Relaxed structures: Cmcm LaRh(010) on I4/m Ba2CaWO6(112)

6 cells of LaRh(010) on 2 of Ba2CaWO6(112), with [001] along [1-10]; the film is strained by +2.2% and −0.4% in the plane and −1.5% along its normal. The learned potential PET-MAD placed the film on the substrate, for up to three pairs of terminations. DFT then relaxed up to 6 Å on each side of the interface, with the rest of the substrate held and the rest of the film rigid, and the same atoms of each slab alone.

The interface (28 Ba, 14 Ca, 24 La, 84 O, 24 Rh and 14 W atoms), relaxed in r2SCAN+rVV10:
188
Lattice="0 8.3789 0 -11.8516 0 0 0 0 44.8" pbc="T T F"
O -10.387 4.168 7.125
O -7.382 4.214 7.124
O -4.461 4.168 7.125
O -1.456 4.214 7.124
W -11.848 4.184 8.186
W -5.923 4.184 8.186
O -5.957 2.238 8.377
O -0.032 2.238 8.377
O -11.81 6.133 8.392
O -5.884 6.133 8.392
Ba -8.879 2.39 8.473
Ba -2.953 2.39 8.473
Ba -8.89 5.981 8.471
Ba -2.965 5.981 8.471
Ca -11.846 8.377 8.456
Ca -5.921 8.377 8.456
O -10.49 4.155 9.761
O -7.274 4.201 9.759
O -4.564 4.155 9.761
O -1.348 4.201 9.759
O -10.209 0.049 9.864
O -4.283 0.049 9.864
O -7.562 8.356 9.864
O -1.636 8.356 9.864
Ba -11.844 2.188 11.244
Ba -5.918 2.188 11.244
Ba -11.845 6.189 11.247
Ba -5.919 6.189 11.247
O -8.842 1.911 11.315
O -2.917 1.911 11.315
Ca -8.883 4.187 11.335
Ca -2.957 4.187 11.335
O -8.932 6.461 11.261
O -3.006 6.461 11.261
W -8.883 8.374 11.295
W -2.958 8.374 11.295
O -10.242 0 12.641
O -4.316 0 12.641
O -7.526 8.325 12.641
O -1.6 8.325 12.641
O -10.489 4.189 12.887
O -7.279 4.244 12.887
O -4.563 4.189 12.887
O -1.353 4.244 12.887
Ca -11.847 0 14.246
Ca -5.922 0 14.246
Ba -8.884 2.095 14.246
Ba -2.959 2.095 14.246
O -5.96 2.269 14.207
O -0.034 2.269 14.207
W -11.847 4.189 14.246
W -5.922 4.189 14.246
Ba -8.884 6.284 14.246
Ba -2.959 6.284 14.246
O -11.809 6.11 14.284
O -5.883 6.11 14.284
O -10.49 4.135 15.604
O -4.564 4.135 15.604
O -7.28 4.189 15.604
O -1.355 4.189 15.604
O -7.527 0 15.85
O -1.601 0 15.85
O -10.243 0.054 15.85
O -4.317 0.054 15.85
W -8.886 0 17.209
W -2.96 0 17.209
O -8.847 1.921 17.247
O -2.921 1.921 17.247
Ba -11.848 2.095 17.209
Ba -5.923 2.095 17.209
Ca -8.886 4.189 17.209
Ca -2.96 4.189 17.209
Ba -11.848 6.284 17.209
Ba -5.923 6.284 17.209
O -8.924 6.458 17.17
O -2.998 6.458 17.17
O -10.244 0 18.567
O -4.319 0 18.567
O -7.528 8.325 18.567
O -1.602 8.325 18.567
O -10.491 4.189 18.813
O -7.282 4.244 18.813
O -4.565 4.189 18.813
O -1.356 4.244 18.813
O -5.962 2.269 20.133
O -0.036 2.269 20.133
Ca -11.85 0 20.171
Ca -5.924 0 20.171
Ba -8.887 2.095 20.171
Ba -2.961 2.095 20.171
W -11.85 4.189 20.171
W -5.924 4.189 20.171
O -11.811 6.11 20.21
O -5.886 6.11 20.21
Ba -8.887 6.284 20.171
Ba -2.961 6.284 20.171
O -10.492 4.135 21.53
O -4.566 4.135 21.53
O -7.283 4.189 21.53
O -1.357 4.189 21.53
O -7.529 0 21.776
O -1.603 0 21.776
O -10.245 0.054 21.776
O -4.32 0.054 21.776
W -8.887 0.007 23.128
Ba -5.902 2.112 23.13
Ba -0.023 2.111 23.13
Ca -8.889 4.19 23.077
Ca -2.962 4.196 23.1
Ba -5.909 6.282 23.138
Ba -0.013 6.284 23.128
O -8.919 6.463 23.143
O -3.009 6.455 23.072
W -2.963 8.372 23.138
O -8.859 1.929 23.155
O -2.913 1.925 23.166
O -10.245 0.023 24.541
O -4.328 0.002 24.504
O -1.594 8.296 24.508
O -7.525 8.371 24.523
O -10.487 4.203 24.703
O -7.273 4.204 24.679
O -4.591 4.239 24.716
O -1.312 4.301 24.686
Ba -8.882 2.148 25.841
Ba -2.97 2.229 25.86
Ba -2.984 6.147 25.872
Ba -8.87 6.156 25.88
O -5.753 2.291 26.13
O -0.238 2.269 26.072
W -11.817 4.201 26.13
W -5.976 4.208 26.142
Ca -5.934 0.03 26.202
Ca -0.008 0.029 26.191
O -5.971 6.136 26.151
O -11.719 6.13 26.256
O -7.424 4.029 27.337
O -10.449 3.873 27.377
O -1.382 4.324 27.436
O -4.617 4.326 27.501
Rh -2.958 8.258 28.786
La -0.755 2.434 28.942
La -5.092 2.37 28.967
La -5.016 6.387 29.029
La -0.92 6.381 28.982
Rh -7.115 0.301 29.177
La -8.88 2.789 29.175
La -8.909 6.809 29.391
Rh -10.781 0.454 29.519
Rh -10.846 4.695 30.163
Rh -2.967 4.4 30.603
Rh -6.857 4.552 30.627
Rh -2.919 1.693 30.863
Rh -2.888 7.047 31.299
Rh -6.911 1.93 31.412
Rh -6.951 7.136 31.53
Rh -10.842 2.435 31.751
Rh -10.804 6.798 31.847
La -4.848 0.311 32.223
La -0.882 0.346 32.157
La -4.88 4.473 32.347
La -0.938 4.529 32.334
La -8.963 0.47 32.382
La -8.892 4.574 32.464
La -10.831 2.461 34.897
La -6.881 2.461 34.897
La -2.93 2.461 34.897
La -10.831 6.65 34.897
La -6.881 6.65 34.897
La -2.93 6.65 34.897
Rh -8.853 0.362 35.406
Rh -4.902 0.362 35.406
Rh -0.952 0.362 35.406
Rh -8.853 4.551 35.406
Rh -4.902 4.551 35.406
Rh -0.952 4.551 35.406
Rh -8.861 2.453 37.369
Rh -4.91 2.453 37.369
Rh -0.96 2.453 37.369
Rh -8.861 6.643 37.369
Rh -4.91 6.643 37.369
Rh -0.96 6.643 37.369
La -10.83 0.364 37.939
La -6.879 0.364 37.939
La -2.929 0.364 37.939
La -10.83 4.553 37.939
La -6.879 4.553 37.939
La -2.929 4.553 37.939

The strained slab of Cmcm LaRh(010) alone (24 La and 24 Rh atoms), relaxed in r2SCAN+rVV10:
48
Lattice="0 8.3789 0 -11.8516 0 0 0 0 21.6" pbc="T T F"
La -8.861 2.488 6.385
La -4.912 2.49 6.386
La -0.963 2.489 6.386
La -8.863 6.676 6.386
La -4.911 6.678 6.386
La -0.958 6.679 6.386
Rh -11.059 0.385 6.976
Rh -7.108 0.399 6.977
Rh -3.157 0.388 6.976
Rh -10.612 4.578 6.976
Rh -6.662 4.588 6.976
Rh -2.712 4.576 6.976
Rh -10.827 2.483 8.917
Rh -6.875 2.492 8.919
Rh -2.925 2.484 8.919
Rh -10.825 6.673 8.921
Rh -6.877 6.681 8.919
Rh -2.924 6.673 8.919
La -8.89 0.393 9.495
La -4.939 0.393 9.494
La -0.989 0.391 9.495
La -8.811 4.582 9.495
La -4.861 4.583 9.495
La -0.91 4.581 9.495
La -10.825 2.488 12.027
La -6.875 2.488 12.027
La -2.924 2.488 12.027
La -10.825 6.677 12.027
La -6.875 6.677 12.027
La -2.924 6.677 12.027
Rh -8.846 0.389 12.536
Rh -4.896 0.389 12.536
Rh -0.945 0.389 12.536
Rh -8.846 4.578 12.536
Rh -4.896 4.578 12.536
Rh -0.945 4.578 12.536
Rh -8.855 2.48 14.499
Rh -4.904 2.48 14.499
Rh -0.954 2.48 14.499
Rh -8.855 6.67 14.499
Rh -4.904 6.67 14.499
Rh -0.954 6.67 14.499
La -10.824 0.391 15.069
La -6.873 0.391 15.069
La -2.923 0.391 15.069
La -10.824 4.58 15.069
La -6.873 4.58 15.069
La -2.923 4.58 15.069

The interface (28 Ba, 14 Ca, 24 La, 84 O, 24 Rh and 14 W atoms), relaxed in r2SCAN+rVV10:
188
Lattice="0 8.3789 0 -11.8516 0 0 0 0 43.2" pbc="T T F"
O -9.595 8.37 6.523
O -3.669 8.37 6.523
O -7.246 4.196 6.571
O -1.32 4.196 6.571
Ba -8.795 2.011 7.55
Ba -2.869 2.011 7.55
Ca -11.557 8.373 7.451
Ca -5.631 8.373 7.451
Ba -8.795 6.352 7.556
Ba -2.869 6.352 7.556
O -11.716 2.302 7.704
O -5.79 2.302 7.704
O -11.701 6.066 7.723
O -5.775 6.066 7.723
W -5.996 4.183 7.872
W -0.071 4.183 7.872
O -10.093 4.173 8.484
O -4.168 4.173 8.484
O -7.541 8.374 9.178
O -1.615 8.374 9.178
O -10.327 0.033 9.343
O -4.401 0.033 9.343
O -6.956 4.179 9.39
O -1.03 4.179 9.39
O -8.834 1.917 10.619
O -2.908 1.917 10.619
Ca -8.917 4.186 10.57
Ca -2.991 4.186 10.57
O -8.899 6.454 10.563
O -2.973 6.454 10.563
W -8.887 8.373 10.555
W -2.961 8.373 10.555
Ba -5.929 1.959 10.686
Ba -0.004 1.959 10.686
Ba -11.848 6.404 10.688
Ba -5.923 6.404 10.688
O -10.242 0 11.96
O -4.316 0 11.96
O -7.526 8.325 11.96
O -1.6 8.325 11.96
O -10.489 4.189 12.207
O -7.279 4.244 12.207
O -4.563 4.189 12.207
O -1.353 4.244 12.207
O -5.96 2.269 13.527
O -0.034 2.269 13.527
Ca -11.847 0 13.565
Ca -5.922 0 13.565
Ba -8.884 2.095 13.565
Ba -2.959 2.095 13.565
W -11.847 4.189 13.565
W -5.922 4.189 13.565
O -11.809 6.11 13.603
O -5.883 6.11 13.603
Ba -8.884 6.284 13.565
Ba -2.959 6.284 13.565
O -10.49 4.135 14.923
O -4.564 4.135 14.923
O -7.28 4.189 14.923
O -1.355 4.189 14.923
O -7.527 0 15.17
O -1.601 0 15.17
O -10.243 0.054 15.17
O -4.317 0.054 15.17
W -8.886 0 16.528
W -2.96 0 16.528
Ba -11.848 2.095 16.528
Ba -5.923 2.095 16.528
Ca -8.886 4.189 16.528
Ca -2.96 4.189 16.528
Ba -11.848 6.284 16.528
Ba -5.923 6.284 16.528
O -8.924 6.458 16.49
O -2.998 6.458 16.49
O -8.847 1.921 16.566
O -2.921 1.921 16.566
O -10.244 0 17.886
O -4.319 0 17.886
O -7.528 8.325 17.886
O -1.602 8.325 17.886
O -10.491 4.189 18.133
O -7.282 4.244 18.133
O -4.565 4.189 18.133
O -1.356 4.244 18.133
Ca -11.85 0 19.491
Ca -5.924 0 19.491
Ba -8.887 2.095 19.491
Ba -2.961 2.095 19.491
O -5.962 2.269 19.453
O -0.036 2.269 19.453
W -11.85 4.189 19.491
W -5.924 4.189 19.491
O -11.811 6.11 19.529
O -5.886 6.11 19.529
Ba -8.887 6.284 19.491
Ba -2.961 6.284 19.491
O -10.492 4.135 20.849
O -4.566 4.135 20.849
O -7.283 4.189 20.849
O -1.357 4.189 20.849
O -7.529 0 21.096
O -1.603 0 21.096
O -10.245 0.054 21.096
O -4.32 0.054 21.096
W -8.873 -0.001 22.434
W -2.976 0.003 22.438
Ba -11.825 2.075 22.396
Ca -8.851 4.193 22.442
Ca -2.984 4.192 22.442
Ba -11.843 6.33 22.381
O -3 6.45 22.434
O -8.911 6.453 22.395
O -8.883 1.931 22.469
O -2.917 1.931 22.48
Ba -5.939 2.148 22.518
Ba -5.939 6.228 22.496
O -7.477 8.35 23.754
O -1.597 8.323 23.822
O -10.251 8.353 23.832
O -4.316 0 23.861
O -10.608 4.32 23.877
O -4.632 4.22 24.087
O -7.346 4.194 24.21
O -1.443 4.249 24.216
Ba -8.886 2.069 25.193
Ba -2.914 2.196 25.157
Ba -2.99 6.201 25.174
Ba -8.877 6.306 25.182
O -11.753 2.315 25.367
W -11.729 4.221 25.378
Ca -0.119 0.02 25.531
Ca -5.96 8.365 25.504
O -6.072 2.264 25.575
O -6.054 6.084 25.637
O -0.049 6.107 25.633
W -5.955 4.17 25.676
O -10.298 4.17 26.642
O -4.222 4.128 26.684
O -7.953 8.36 26.691
O -1.583 0.908 27.11
Rh -8.401 4.159 27.757
La -11.453 2.067 28.069
La -7.148 1.743 28.174
La -11.248 6.086 28.196
La -7.132 6.548 28.173
Rh -9.731 8.368 28.175
Rh -5.702 4.12 28.285
La -3.272 2.08 28.408
La -3.401 5.962 28.494
Rh -1.248 4.072 28.658
Rh -1.523 7.939 28.776
Rh -5.038 8.311 28.791
Rh -9.292 1.898 30.544
Rh -9.24 6.246 30.557
Rh -5.33 2.027 30.74
Rh -1.382 1.989 30.749
Rh -5.311 6.113 30.724
Rh -1.335 5.994 30.791
La -7.363 4.07 31.063
La -11.237 8.252 31.185
La -11.157 4.028 31.267
La -3.297 8.233 31.34
La -7.334 8.283 31.334
La -3.38 4.023 31.428
La -9.271 1.962 33.802
La -5.321 1.962 33.802
La -1.37 1.962 33.802
La -9.271 6.151 33.802
La -5.321 6.151 33.802
La -1.37 6.151 33.802
Rh -11.243 4.052 34.311
Rh -7.293 4.052 34.311
Rh -3.342 4.052 34.311
Rh -11.243 8.242 34.311
Rh -7.293 8.242 34.311
Rh -3.342 8.242 34.311
Rh -11.252 1.954 36.274
Rh -7.301 1.954 36.274
Rh -3.35 1.954 36.274
Rh -11.252 6.144 36.274
Rh -7.301 6.144 36.274
Rh -3.35 6.144 36.274
La -9.27 4.054 36.844
La -5.319 4.054 36.844
La -1.369 4.054 36.844
La -9.27 8.244 36.844
La -5.319 8.244 36.844
La -1.369 8.244 36.844
